Relaxed structures from a DFT study of Ir on Mo's site at the top of the slip by 1/2[11-1] on (112) in Mo (Im-3m)

They can include metastable forms and reference structures, such as a clean host or a free molecule. Learned potentials proposed many of the starting structures, and made any amorphous part.

A guest at one site (IrMo101), relaxed in r2SCAN with the slip held:
102
Lattice="0 -8.9119 0 8.1861 4.4559 0 0.6458 -2.228 22.0509" pbc="T T T"
Mo 0.912 -6.684 0.549
Mo 3.638 -6.683 0.546
Mo 0.91 -2.229 0.547
Mo 3.638 -2.229 0.547
Mo 6.365 -2.227 0.548
Mo 6.367 2.228 0.549
Mo 1.82 -4.455 1.834
Mo 4.549 -4.456 1.837
Mo 7.277 -4.456 1.836
Mo 1.818 -0.001 1.833
Mo 4.545 0.001 1.835
Mo 7.278 0 1.836
Mo 2.729 -6.683 3.126
Mo 2.729 -2.229 3.124
Mo 5.461 -2.23 3.125
Mo 8.183 -2.227 3.123
Mo 5.459 2.229 3.125
Mo 8.184 2.228 3.124
Mo 0.908 -8.912 4.419
Mo 0.907 -4.456 4.415
Mo 3.637 -4.456 4.414
Mo 6.37 -4.455 4.426
Mo 3.645 -0.001 4.394
Mo 6.362 0 4.409
Mo 1.819 -6.687 5.702
Mo 4.546 -6.683 5.703
Mo 1.819 -2.226 5.703
Mo 4.545 -2.229 5.704
Mo 7.28 -2.229 5.709
Mo 7.279 2.23 5.709
Mo 2.736 0 6.946
Mo 2.722 -4.457 6.982
Mo 5.451 -4.456 6.982
Mo 8.204 -4.456 6.994
Mo 5.453 0 6.983
Mo 8.178 0 6.958
Mo 0.907 -6.665 8.28
Mo 3.63 -6.7 8.265
Mo 0.911 -2.245 8.275
Mo 3.63 -2.213 8.265
Mo 6.376 -2.227 8.261
Mo 6.374 2.226 8.262
Ir 1.881 -8.911 9.433
Mo 1.81 -4.455 9.548
Mo 4.544 -4.453 9.537
Mo 7.257 0.002 9.545
Mo 7.235 -4.46 9.565
Mo 4.561 -0.001 9.565
Mo 1.524 -6.745 10.997
Mo 1.522 -2.167 10.996
Mo 7.027 -2.234 11.036
Mo 7.031 2.235 11.04
Mo 4.303 -6.64 11.052
Mo 4.297 -2.272 11.054
Mo 2.476 -8.911 12.24
Mo 2.454 -4.457 12.32
Mo 5.195 -4.456 12.316
Mo 5.183 0 12.297
Mo 7.943 0 12.304
Mo 7.911 -4.455 12.356
Mo 0.653 -6.692 13.585
Mo 3.369 -6.686 13.586
Mo 6.102 -6.692 13.612
Mo 0.653 -2.221 13.586
Mo 3.369 -2.225 13.587
Mo 6.101 -2.219 13.61
Mo 1.561 -8.912 14.871
Mo 1.557 -4.456 14.866
Mo 4.286 -4.456 14.876
Mo 7.013 -4.456 14.877
Mo 4.272 0 14.857
Mo 7.016 0 14.865
Mo 2.464 -6.682 16.154
Mo 5.193 -6.684 16.156
Mo 2.464 -2.23 16.154
Mo 5.193 -2.227 16.156
Mo 7.924 -2.228 16.163
Mo 7.924 2.227 16.164
Mo 0.647 -8.911 17.443
Mo 3.377 -8.912 17.447
Mo 0.645 -4.456 17.445
Mo 3.374 -4.456 17.447
Mo 6.103 -0.001 17.445
Mo 6.102 -4.456 17.452
Mo 1.556 -6.684 18.736
Mo 4.283 -6.685 18.736
Mo 7.014 -6.684 18.736
Mo 1.556 -2.227 18.736
Mo 4.283 -2.227 18.735
Mo 7.012 -2.228 18.735
Mo 2.463 -8.911 20.023
Mo 2.464 -4.456 20.025
Mo 5.193 -4.457 20.023
Mo 7.924 -4.457 20.026
Mo 5.194 0 20.024
Mo 7.924 0.001 20.023
Mo 0.645 -6.683 21.31
Mo 3.375 -6.684 21.311
Mo 6.102 -6.685 21.312
Mo 0.645 -2.228 21.312
Mo 3.375 -2.227 21.311
Mo 6.105 -2.228 21.312

A guest at one site (IrMo101), relaxed in r2SCAN with the slip held:
102
Lattice="0 -8.9119 0 8.1861 4.4559 0 0.6458 -2.228 22.0509" pbc="T T T"
Mo 0.91 -6.684 0.546
Mo 3.636 -6.685 0.547
Mo 0.909 -2.228 0.545
Mo 3.638 -2.228 0.55
Mo 6.367 -2.228 0.547
Mo 6.368 2.228 0.548
Mo 1.819 -4.456 1.836
Mo 4.548 -4.456 1.835
Mo 7.277 -4.456 1.834
Mo 1.818 -0.001 1.836
Mo 4.549 0 1.835
Mo 7.277 0.001 1.834
Mo 2.732 -6.684 3.118
Mo 2.727 -2.228 3.124
Mo 5.464 -2.228 3.134
Mo 8.182 -2.228 3.123
Mo 5.452 2.228 3.121
Mo 8.186 2.228 3.125
Mo 0.909 -8.909 4.416
Mo 0.91 -4.459 4.416
Mo 3.639 -4.454 4.411
Mo 6.368 -4.455 4.417
Mo 3.638 -0.003 4.41
Mo 6.366 0 4.416
Mo 1.827 -6.685 5.666
Mo 4.547 -6.684 5.707
Mo 1.814 -2.228 5.702
Mo 4.535 -2.227 5.705
Mo 7.299 -2.228 5.722
Mo 7.264 2.228 5.686
Mo 2.722 -4.484 6.981
Mo 5.467 -4.452 6.965
Mo 8.184 -4.481 6.977
Mo 2.721 0.029 6.981
Mo 5.468 -0.003 6.966
Mo 8.182 0.024 6.974
Ir 0.915 -6.684 8.213
Mo 3.664 -6.683 8.266
Mo 0.909 -2.228 8.263
Mo 3.631 -2.227 8.251
Mo 6.336 -2.228 8.259
Mo 6.374 2.227 8.281
Mo 4.512 -4.444 9.541
Mo 7.281 -4.394 9.5
Mo 7.28 -0.061 9.505
Mo 4.509 -0.016 9.541
Mo 1.855 -8.941 9.559
Mo 1.85 -4.424 9.552
Mo 1.563 -6.677 10.961
Mo 4.28 -6.686 11.036
Mo 4.29 -2.227 11.038
Mo 7.047 2.228 11.005
Mo 1.545 -2.233 11.066
Mo 6.98 -2.229 11.06
Mo 2.463 -8.906 12.301
Mo 2.464 -4.465 12.302
Mo 5.196 -4.465 12.322
Mo 7.922 -4.45 12.307
Mo 5.198 0.01 12.322
Mo 7.919 -0.003 12.31
Mo 0.649 -6.684 13.583
Mo 3.366 -6.685 13.592
Mo 6.108 -6.683 13.595
Mo 0.647 -2.228 13.606
Mo 3.377 -2.228 13.609
Mo 6.1 -2.228 13.607
Mo 1.554 -8.908 14.869
Mo 1.553 -4.458 14.87
Mo 4.283 -4.457 14.873
Mo 7.016 -4.455 14.873
Mo 4.283 0.002 14.871
Mo 7.015 -0.002 14.875
Mo 2.465 -6.684 16.156
Mo 5.195 -6.684 16.157
Mo 2.466 -2.227 16.16
Mo 5.193 -2.229 16.163
Mo 7.923 -2.227 16.158
Mo 7.92 2.228 16.16
Mo 0.646 -8.912 17.448
Mo 3.375 -8.911 17.449
Mo 0.647 -4.456 17.449
Mo 6.103 -4.456 17.448
Mo 6.102 0.001 17.449
Mo 3.374 -4.458 17.45
Mo 1.555 -6.684 18.737
Mo 4.284 -6.683 18.738
Mo 7.014 -6.685 18.738
Mo 1.555 -2.228 18.736
Mo 4.284 -2.228 18.738
Mo 7.013 -2.228 18.738
Mo 2.464 -8.912 20.025
Mo 2.465 -4.456 20.026
Mo 5.194 -4.457 20.026
Mo 7.923 -4.456 20.025
Mo 5.194 0 20.026
Mo 7.922 0 20.025
Mo 0.645 -6.684 21.313
Mo 3.375 -6.683 21.31
Mo 6.104 -6.683 21.313
Mo 0.646 -2.228 21.312
Mo 3.375 -2.229 21.31
Mo 6.102 -2.228 21.312

A guest at one site (IrMo101), relaxed in r2SCAN with the slip held:
102
Lattice="0 -8.9119 0 8.1861 4.4559 0 0.6458 -2.228 22.0509" pbc="T T T"
Mo 0.909 -6.684 0.547
Mo 3.638 -6.683 0.549
Mo 0.909 -2.228 0.548
Mo 3.637 -2.229 0.548
Mo 6.369 -2.228 0.547
Mo 6.368 2.229 0.547
Mo 1.818 -4.456 1.835
Mo 4.547 -4.456 1.832
Mo 7.284 -4.456 1.849
Mo 1.816 0.001 1.833
Mo 4.551 0 1.824
Mo 7.271 0 1.833
Mo 2.729 -6.686 3.124
Mo 2.73 -2.226 3.124
Mo 5.457 -2.229 3.12
Mo 8.185 -2.23 3.126
Mo 5.457 2.229 3.121
Mo 8.185 2.23 3.126
Mo 0.935 -8.913 4.447
Mo 0.897 -4.455 4.398
Mo 3.639 -4.456 4.407
Mo 6.346 -4.456 4.424
Mo 3.646 0.001 4.376
Mo 6.366 -0.001 4.412
Mo 1.819 -6.654 5.683
Mo 4.537 -6.719 5.713
Mo 1.822 -2.256 5.684
Mo 4.536 -2.194 5.712
Mo 7.286 -2.235 5.696
Mo 7.286 2.234 5.696
Mo 2.736 -4.455 6.96
Mo 5.442 -4.456 6.974
Mo 8.151 -4.455 6.963
Ir 2.72 0.001 6.981
Mo 5.493 -0.001 6.964
Mo 8.202 -0.001 6.977
Mo 0.925 -6.714 8.226
Mo 0.922 -2.198 8.227
Mo 3.639 -6.658 8.27
Mo 3.641 -2.253 8.271
Mo 6.349 -2.229 8.258
Mo 6.353 2.228 8.258
Mo 1.848 -4.455 9.531
Mo 7.301 -4.453 9.53
Mo 4.515 0.002 9.48
Mo 7.304 0 9.525
Mo 1.788 -8.913 9.566
Mo 4.53 -4.459 9.558
Mo 1.547 -6.697 11.026
Mo 4.296 -6.701 11.024
Mo 1.55 -2.215 11.027
Mo 4.293 -2.213 11.023
Mo 7.01 -2.226 11.035
Mo 7.008 2.228 11.034
Mo 2.465 -8.913 12.323
Mo 2.469 -4.457 12.298
Mo 5.194 -4.456 12.33
Mo 7.923 -4.456 12.315
Mo 5.189 0.002 12.304
Mo 7.921 0 12.311
Mo 0.646 -6.683 13.602
Mo 3.373 -6.683 13.6
Mo 6.104 -6.684 13.603
Mo 0.646 -2.23 13.602
Mo 3.375 -2.227 13.6
Mo 6.104 -2.228 13.601
Mo 1.554 -8.911 14.875
Mo 1.556 -4.455 14.87
Mo 4.285 -4.456 14.873
Mo 7.014 -4.457 14.879
Mo 4.286 -0.001 14.877
Mo 7.01 0 14.873
Mo 2.466 -6.684 16.161
Mo 5.192 -6.684 16.162
Mo 2.465 -2.228 16.161
Mo 5.194 -2.228 16.161
Mo 7.922 -2.227 16.161
Mo 7.923 2.227 16.162
Mo 0.646 -4.457 17.448
Mo 3.373 -4.456 17.449
Mo 6.103 -4.456 17.449
Mo 0.646 -8.912 17.451
Mo 3.374 -8.911 17.45
Mo 6.104 0 17.451
Mo 1.555 -6.684 18.737
Mo 4.285 -6.684 18.739
Mo 7.013 -6.685 18.739
Mo 1.555 -2.227 18.739
Mo 4.284 -2.228 18.738
Mo 7.013 -2.228 18.739
Mo 2.465 -8.912 20.028
Mo 2.465 -4.456 20.026
Mo 5.194 -4.458 20.025
Mo 7.922 -4.456 20.026
Mo 5.193 0.001 20.025
Mo 7.922 0.001 20.027
Mo 0.647 -6.683 21.313
Mo 3.374 -6.684 21.31
Mo 6.104 -6.683 21.316
Mo 0.645 -2.228 21.312
Mo 3.374 -2.229 21.312
Mo 6.102 -2.228 21.313

A guest at one site (IrMo101), relaxed in r2SCAN with the slip held:
102
Lattice="0 -8.9119 0 8.1861 4.4559 0 0.6458 -2.228 22.0509" pbc="T T T"
Ir 0.91 -6.684 0.542
Mo 3.675 -6.684 0.543
Mo 0.909 -2.228 0.545
Mo 3.627 -2.228 0.545
Mo 6.33 -2.228 0.547
Mo 6.379 2.228 0.546
Mo 4.535 -4.46 1.831
Mo 1.818 -4.426 1.847
Mo 7.29 -4.421 1.812
Mo 1.819 -0.03 1.848
Mo 4.534 0.004 1.83
Mo 7.291 -0.034 1.813
Mo 2.703 -6.683 3.08
Mo 2.738 -2.228 3.131
Mo 5.458 -2.227 3.115
Mo 5.48 2.228 3.103
Mo 8.187 2.227 3.119
Mo 8.178 -2.229 3.152
Mo 0.909 -8.911 4.404
Mo 0.908 -4.457 4.403
Mo 3.639 -4.458 4.402
Mo 6.367 -4.457 4.404
Mo 3.639 0.003 4.402
Mo 6.367 0.001 4.403
Mo 1.822 -6.684 5.691
Mo 4.541 -6.684 5.674
Mo 1.819 -2.228 5.691
Mo 4.554 -2.228 5.692
Mo 7.273 -2.228 5.702
Mo 7.278 2.228 5.693
Mo 2.73 -4.457 6.961
Mo 5.455 -4.457 6.963
Mo 8.186 -4.455 6.963
Mo 2.731 0 6.963
Mo 5.455 0.001 6.963
Mo 8.187 -0.001 6.962
Mo 6.366 2.228 8.247
Mo 0.913 -6.684 8.253
Mo 3.639 -6.683 8.25
Mo 0.91 -2.228 8.254
Mo 3.635 -2.228 8.251
Mo 6.367 -2.228 8.251
Mo 1.818 -8.912 9.532
Mo 1.819 -4.456 9.534
Mo 4.547 -4.455 9.531
Mo 7.277 -4.458 9.535
Mo 4.551 -0.003 9.533
Mo 7.276 0.004 9.532
Mo 1.553 -6.684 11.038
Mo 4.284 -6.683 11.034
Mo 1.558 -2.228 11.038
Mo 4.284 -2.229 11.035
Mo 7.011 -2.226 11.034
Mo 7.015 2.226 11.037
Mo 2.466 -8.912 12.317
Mo 2.464 -4.456 12.319
Mo 5.195 -4.456 12.318
Mo 7.923 -4.456 12.317
Mo 5.191 0 12.319
Mo 7.922 0 12.317
Mo 0.645 -6.684 13.608
Mo 3.375 -6.682 13.605
Mo 6.103 -6.683 13.606
Mo 0.645 -2.227 13.608
Mo 3.376 -2.23 13.605
Mo 6.103 -2.228 13.606
Mo 1.556 -8.912 14.878
Mo 1.556 -4.456 14.876
Mo 4.286 -4.456 14.882
Mo 7.011 -4.456 14.879
Mo 4.282 0 14.878
Mo 7.014 0 14.878
Mo 2.465 -6.683 16.166
Mo 5.194 -6.684 16.165
Mo 2.465 -2.228 16.166
Mo 5.194 -2.229 16.166
Mo 7.922 -2.228 16.165
Mo 7.922 2.228 16.165
Mo 3.377 -8.912 17.443
Mo 0.641 -8.912 17.453
Mo 0.645 -4.456 17.454
Mo 3.373 -4.457 17.452
Mo 6.113 -4.456 17.469
Mo 6.098 0 17.452
Mo 1.556 -6.686 18.744
Mo 4.285 -6.682 18.742
Mo 7.011 -6.681 18.745
Mo 1.556 -2.226 18.743
Mo 4.285 -2.229 18.742
Mo 7.011 -2.23 18.744
Mo 2.472 -8.912 19.99
Mo 2.465 -4.455 20.025
Mo 5.171 -4.456 20.043
Mo 5.192 0 20.03
Mo 7.913 0 20.013
Mo 7.948 -4.457 20.067
Mo 0.647 -6.653 21.295
Mo 3.361 -6.718 21.33
Mo 6.116 -6.681 21.312
Mo 0.647 -2.258 21.295
Mo 3.359 -2.194 21.33
Mo 6.116 -2.231 21.313

A guest at one site (IrMo101), relaxed in r2SCAN with the slip held:
102
Lattice="0 -8.9119 0 8.1861 4.4559 0 0.6458 -2.228 22.0509" pbc="T T T"
Mo 3.625 -6.68 0.543
Mo 3.625 -2.231 0.545
Mo 6.381 -2.193 0.525
Mo 6.382 2.193 0.525
Mo 0.909 -6.715 0.562
Mo 0.908 -2.198 0.561
Mo 1.793 -4.455 1.791
Mo 4.571 -4.456 1.815
Mo 7.276 -4.457 1.831
Mo 1.829 0 1.843
Mo 4.549 0 1.827
Mo 7.269 0 1.865
Mo 2.731 -6.681 3.114
Mo 2.73 -2.231 3.114
Mo 5.457 -2.23 3.117
Mo 8.185 -2.226 3.115
Mo 5.457 2.23 3.116
Mo 8.185 2.226 3.115
Mo 0.911 -8.912 4.404
Mo 0.912 -4.456 4.405
Mo 3.63 -4.455 4.388
Mo 6.368 -4.456 4.406
Mo 3.644 0 4.406
Mo 6.364 0 4.415
Mo 1.82 -6.683 5.691
Mo 4.547 -6.683 5.692
Mo 1.82 -2.228 5.691
Mo 4.547 -2.229 5.692
Mo 7.277 -2.229 5.691
Mo 7.277 2.229 5.69
Mo 2.73 -4.457 6.962
Mo 5.456 -4.455 6.959
Mo 8.186 -4.456 6.965
Mo 2.727 0 6.964
Mo 5.46 0 6.963
Mo 8.186 0 6.964
Mo 0.91 -6.684 8.251
Mo 3.639 -6.683 8.25
Mo 0.911 -2.228 8.25
Mo 3.637 -2.228 8.252
Mo 6.367 -2.23 8.255
Mo 6.366 2.231 8.254
Mo 1.822 -8.911 9.533
Mo 1.819 -4.457 9.533
Mo 4.544 -4.455 9.533
Mo 7.275 -4.457 9.534
Mo 4.548 0 9.532
Mo 7.279 0 9.533
Mo 1.553 -6.684 11.037
Mo 4.284 -6.684 11.038
Mo 1.556 -2.226 11.036
Mo 4.288 -2.229 11.037
Mo 7.013 -2.227 11.037
Mo 7.01 2.227 11.037
Mo 2.465 -8.915 12.316
Mo 2.465 -4.454 12.316
Mo 5.195 -4.455 12.319
Mo 7.921 -4.456 12.32
Mo 5.193 0 12.32
Mo 7.922 0.001 12.32
Mo 0.646 -6.684 13.606
Mo 3.372 -6.684 13.607
Mo 6.105 -6.684 13.607
Mo 0.646 -2.228 13.605
Mo 3.376 -2.229 13.611
Mo 6.102 -2.227 13.608
Mo 1.555 -8.913 14.88
Mo 1.555 -4.455 14.879
Mo 4.285 -4.455 14.878
Mo 7.012 -4.456 14.879
Mo 4.285 -0.001 14.878
Mo 7.012 -0.001 14.879
Mo 2.467 -6.684 16.155
Mo 5.188 -6.684 16.164
Mo 2.464 -2.228 16.164
Mo 5.202 -2.229 16.182
Mo 7.92 -2.227 16.165
Mo 7.921 2.228 16.166
Mo 0.647 -8.91 17.455
Mo 3.375 -8.913 17.454
Mo 0.647 -4.458 17.455
Mo 3.375 -4.454 17.454
Mo 6.102 -4.453 17.456
Mo 6.101 -0.003 17.456
Mo 1.563 -6.683 18.705
Mo 4.283 -6.684 18.743
Mo 7.003 -6.684 18.727
Mo 1.556 -2.227 18.739
Mo 4.261 -2.228 18.755
Mo 7.038 -2.229 18.78
Mo 2.45 -8.877 20.045
Mo 2.451 -4.49 20.045
Mo 5.207 -4.453 20.026
Mo 7.924 -4.486 20.01
Mo 5.207 -0.004 20.027
Mo 7.923 0.031 20.008
Ir 0.646 -6.684 21.311
Mo 3.411 -6.684 21.309
Mo 6.114 -6.684 21.312
Mo 0.646 -2.228 21.311
Mo 3.364 -2.228 21.31
Mo 6.067 -2.228 21.312
